Relaxed point defects in Zn2GaPN4 (I-4)

Each is one defect in a periodic cell, named by the atoms that it adds and removes. Nearby atoms may have rearranged, and its site needn't be the most stable one. Unless it was free, the lattice is the bulk crystal's, which may come from another functional.

Li in place of one Zn atom (Ga10LiN40P10Zn19, charge +1), loosely relaxed in r2SCAN:
80
Lattice="-4.4714 0 8.4797 -8.9427 4.4714 0 -6.707 -6.707 -4.2398" pbc="T T T"
N -12.63 -1.249 -3.116
N -9.876 -3.243 -3.033
N -7.396 -5.935 -2.594
P -13.596 -2.287 -2.282
Zn -11.237 -0.005 -2.158
Zn -11.151 -4.526 -2.121
Li -6.708 -4.14 -2.106
P -8.953 -2.206 -2.08
N -15.025 -1.461 -1.615
N -10.011 -1.293 -1.198
N -12.414 1.331 -1.16
N -9.811 -5.82 -1.138
N -7.994 -3.067 -1.113
N -12.66 -3.007 -1.138
N -5.411 -1.303 -1.124
Ga -11.256 -2.209 -0.052
Ga -6.68 2.14 -0.065
Zn -8.901 -4.432 -0.007
Ga -6.704 -2.214 -0.006
Zn -8.964 -0.026 -0.013
Zn -4.396 -0.01 0.041
Ga -11.127 2.241 -0.009
Ga -15.711 -2.293 0.055
Zn -13.348 0.171 0.103
N -7.643 3.338 1.021
N -10.3 -3.45 1.102
N -2.947 -0.882 1.147
N -14.712 -3.486 1.182
N -5.807 -3.48 1.161
N -16.571 -0.991 1.174
N -12.127 -0.979 1.154
N -7.606 -0.969 1.155
N -10.274 0.967 1.15
N -5.748 0.978 1.173
P -11.173 -4.456 2.073
Zn -17.887 -2.245 2.132
Zn -13.433 -2.203 2.118
Zn -8.956 -2.222 2.084
Zn -4.436 -2.206 2.146
P -15.67 0.001 2.132
P -11.184 0.001 2.122
P -6.684 -0.006 2.12
Zn -8.933 2.169 2.119
P -2.053 -0.107 2.293
N -10.2 -5.362 3.042
N -16.623 -3.58 3.083
N -12.139 -3.527 3.066
N -7.714 -3.54 3.067
N -14.694 -0.919 3.104
N -10.195 -0.906 3.076
N -5.677 -0.917 3.071
N -12.189 0.903 3.074
N -7.672 0.892 3.084
N -10.2 3.338 3.259
Ga -9.003 -4.413 4.229
Ga -13.437 -4.304 4.169
Zn -6.707 -2.228 4.225
Ga -13.441 -0.005 4.246
Ga -8.919 -0.017 4.241
Ga -4.425 -0.007 4.237
Zn -6.727 2.233 4.221
Zn -15.705 -2.23 4.261
Zn -11.163 -2.21 4.26
Zn -11.219 2.103 4.357
N -9.826 -3.142 5.38
N -12.527 -1.254 5.391
N -7.978 -1.219 5.414
N -14.35 1.246 5.385
N -5.376 1.263 5.354
N -12.497 3.207 5.415
N -9.807 1.196 5.451
P -8.925 -2.207 6.342
Zn -6.672 0.013 6.339
P -13.419 2.209 6.347
Zn -11.167 -0.051 6.369
P -8.918 2.224 6.376
N -12.437 1.266 7.287
N -14.394 3.143 7.299
N -7.899 1.326 7.356
Zn -13.388 4.444 8.397

Li in place of one Zn atom (Ga10LiN40P10Zn19, atomic moments summing to 0.6 μB), loosely relaxed in r2SCAN:
80
Lattice="-4.4714 0 8.4797 -8.9427 4.4714 0 -6.707 -6.707 -4.2398" pbc="T T T"
N -9.81 -3.293 -3.089
N -12.518 -1.264 -3.071
Zn -6.644 -4.466 -2.221
Zn -11.186 -4.479 -2.12
P -13.435 -2.272 -2.116
P -8.919 -2.281 -2.126
Zn -11.18 -0.02 -2.112
N -7.924 -3.21 -1.175
N -9.906 -1.365 -1.163
N -14.426 -1.338 -1.153
N -9.987 -5.808 -1.098
N -12.415 -3.148 -1.134
N -5.446 -1.31 -1.124
N -12.428 1.321 -1.149
Li -8.83 4.171 -0.064
Zn -8.953 -4.48 0.002
Ga -6.705 -2.256 -0.003
Ga -15.683 -2.231 -0.002
Ga -11.17 -2.232 0.007
Zn -13.44 0.007 -0.024
Zn -8.941 -0.022 0.007
Zn -4.455 0.022 0.007
Ga -11.165 2.22 0.002
Ga -6.713 2.205 0.033
N -14.783 -3.489 1.14
N -12.076 -0.94 1.115
N -12.122 -5.416 1.188
N -10.239 -3.496 1.184
N -5.841 -3.524 1.172
N -16.636 -1.019 1.212
N -7.615 -1.009 1.167
N -3.18 -1.025 1.169
N -10.245 0.995 1.169
N -5.785 0.958 1.179
N -7.593 3.424 1.199
Zn -13.518 -2.119 2.005
P -11.299 -4.333 2.118
Zn -17.851 -2.359 2.1
Zn -4.522 -2.281 2.149
Zn -8.946 -2.223 2.142
P -11.171 0.009 2.111
P -6.705 -0.02 2.135
Zn -8.93 2.235 2.114
P -2.34 -0.094 2.225
P -15.701 -0.013 2.153
N -12.276 -3.304 2.895
N -16.633 -3.589 3.118
N -7.747 -3.575 3.108
N -14.706 -0.917 3.103
N -10.185 -0.895 3.081
N -5.727 -0.941 3.111
N -12.179 0.903 3.081
N -7.692 0.895 3.089
N -10.216 3.509 3.126
N -10.572 -5.172 3.415
Ga -13.284 -4.399 4.126
Zn -11.177 -2.225 4.218
Ga -13.416 -0.035 4.244
Zn -6.734 2.243 4.231
Ga -8.981 -4.456 4.299
Zn -15.645 -2.27 4.277
Zn -6.728 -2.255 4.278
Ga -8.93 -0.004 4.258
Ga -4.532 -0.003 4.308
Zn -11.208 2.174 4.288
N -11.652 -5.333 4.552
N -9.82 -3.138 5.401
N -12.494 -1.274 5.404
N -7.995 -1.209 5.437
N -14.318 1.212 5.39
N -9.858 1.225 5.425
N -12.52 3.22 5.434
P -8.921 -2.202 6.377
Zn -11.18 -0.026 6.381
Zn -6.66 0.003 6.437
P -13.443 2.202 6.39
P -8.937 2.223 6.376
N -12.424 1.293 7.33
N -7.925 1.342 7.339
N -14.425 3.092 7.311

Li in place of one Zn atom (Ga20LiN80P20Zn39, charge -1), relaxed in r2SCAN:
160
Lattice="8.9427 4.4714 -8.4797 -4.4714 8.9427 -8.4797 8.9427 4.4714 8.4797" pbc="T T T"
N 3.214 12.489 -13.881
Zn 2.236 11.182 -12.722
Zn 6.711 11.183 -12.719
N 3.556 10.19 -11.561
N 8.03 10.189 -11.554
N 5.378 12.168 -11.57
N 8.029 14.665 -11.572
Zn 2.236 8.943 -10.6
Zn 6.713 8.937 -10.584
P 4.473 11.182 -10.605
P 8.946 11.177 -10.592
Zn 6.703 13.416 -10.619
P 8.941 15.647 -10.606
N 3.483 7.623 -9.638
N 7.955 7.619 -9.626
N 0.989 10.263 -9.638
N 5.458 10.268 -9.64
N 3.481 12.094 -9.642
N 7.951 12.095 -9.641
N 9.928 14.734 -9.641
Zn -0.003 8.942 -8.478
Zn 4.475 8.943 -8.477
Ga 2.233 11.182 -8.482
Ga 6.706 11.179 -8.478
Zn 8.942 13.414 -8.481
Ga 11.173 15.652 -8.476
Zn 8.937 4.492 -8.437
Ga 6.724 6.701 -8.44
Zn 8.949 8.922 -8.437
N 7.597 5.435 -7.319
N 3.147 5.454 -7.321
N -3.141 7.944 -7.319
N 1.327 7.952 -7.325
N 5.782 7.965 -7.317
N 10.289 7.979 -7.318
N -1.31 9.921 -7.318
N 3.145 9.933 -7.325
N 7.613 9.942 -7.319
N 5.788 12.434 -7.325
N 10.265 12.429 -7.321
N 7.616 14.401 -7.323
N 12.092 14.399 -7.321
P 6.702 4.468 -6.373
Zn 0.007 6.7 -6.362
Zn 4.477 6.707 -6.359
Li 8.949 6.706 -6.359
P 2.236 8.943 -6.362
P 11.184 8.946 -6.373
Zn 4.464 11.186 -6.363
Zn 8.943 11.172 -6.36
P 6.702 13.416 -6.36
P 11.179 13.414 -6.357
Zn 8.936 15.643 -6.356
Zn 13.414 15.656 -6.36
P -2.231 8.937 -6.346
P 6.703 8.949 -6.345
N 1.248 5.381 -5.396
N 5.708 5.378 -5.4
N 10.215 5.361 -5.401
N -1.222 8.003 -5.406
N 3.221 8.029 -5.398
N 12.178 8.036 -5.4
N 7.67 8.054 -5.4
N 1.25 9.856 -5.398
N 5.694 9.883 -5.406
N 10.2 9.867 -5.401
N 3.223 12.505 -5.396
N 7.69 12.503 -5.399
N 12.169 12.504 -5.394
N 10.188 14.324 -5.394
N 14.666 14.325 -5.399
Ga 8.948 4.488 -4.28
Zn 6.727 6.713 -4.282
Zn 11.159 6.701 -4.281
Ga 8.937 8.926 -4.279
Ga 0.001 4.471 -4.232
Ga 4.471 4.471 -4.242
Zn 2.237 6.706 -4.239
Ga -0.002 8.936 -4.244
Ga 4.473 8.949 -4.244
Ga 13.415 8.943 -4.242
Zn 2.235 11.179 -4.239
Zn 6.704 11.174 -4.24
Zn 11.179 11.175 -4.242
Ga 8.939 13.412 -4.238
Ga 13.417 13.416 -4.238
N 0.914 3.224 -3.073
N 5.382 3.222 -3.08
N 3.554 5.716 -3.078
N 8.031 5.72 -3.093
N 0.916 7.692 -3.078
N 5.385 7.691 -3.092
N 9.855 7.694 -3.092
N 14.332 7.698 -3.078
N 3.556 10.194 -3.078
N 8.037 10.189 -3.09
N 12.504 10.192 -3.08
N 5.385 12.168 -3.074
N 9.858 12.167 -3.081
N 14.33 12.168 -3.077
N 8.027 14.661 -3.077
P 0 2.236 -2.105
P 4.468 2.237 -2.114
Zn 2.234 4.468 -2.101
Zn 6.713 4.477 -2.136
P 4.473 6.71 -2.127
P 8.943 6.707 -2.133
Zn 2.236 8.943 -2.12
Zn 6.711 8.941 -2.139
Zn 11.173 8.937 -2.136
Zn 15.652 8.947 -2.101
P 4.469 11.181 -2.112
P 8.942 11.175 -2.125
P 13.418 11.177 -2.114
Zn 6.701 13.42 -2.104
N 5.461 5.794 -1.165
N 9.932 5.793 -1.167
N 3.486 7.623 -1.161
N 7.954 7.621 -1.167
N 12.425 7.62 -1.165
N 5.463 10.262 -1.161
N 9.933 10.262 -1.163
N 7.956 12.089 -1.16
N 0.988 1.324 -1.147
N 3.481 3.143 -1.149
N 0.984 5.793 -1.147
N 14.404 10.272 -1.149
N 3.487 12.093 -1.147
Ga 2.219 2.241 0.039
Zn 4.466 4.475 -0.001
Zn 8.942 4.476 -0.009
Ga 2.241 6.705 0.004
Ga 6.708 6.708 -0.008
Ga 11.178 6.706 -0.008
Zn 4.472 8.944 -0.002
Zn 8.944 8.939 -0.009
Zn 13.42 8.939 -0.001
Ga 6.708 11.178 0.002
Ga 11.181 11.175 -0.002
N 5.796 3.489 1.159
N 3.175 5.484 1.167
N 7.622 5.462 1.155
N 14.71 7.93 1.167
N 5.798 7.956 1.156
N 10.264 7.952 1.155
N 7.626 9.923 1.155
Zn 4.466 2.236 2.121
P 6.709 4.476 2.12
Zn 4.478 6.714 2.124
Zn 8.943 6.707 2.121
P 6.712 8.941 2.119
P 11.177 8.938 2.12
N 5.727 5.391 3.085
N 10.187 5.386 3.085
N 7.698 8.028 3.084
N 12.159 8.024 3.085
Ga 8.941 4.472 4.248
Zn 6.711 6.708 4.248
Zn 11.175 6.706 4.248
N 8.03 5.72 5.407
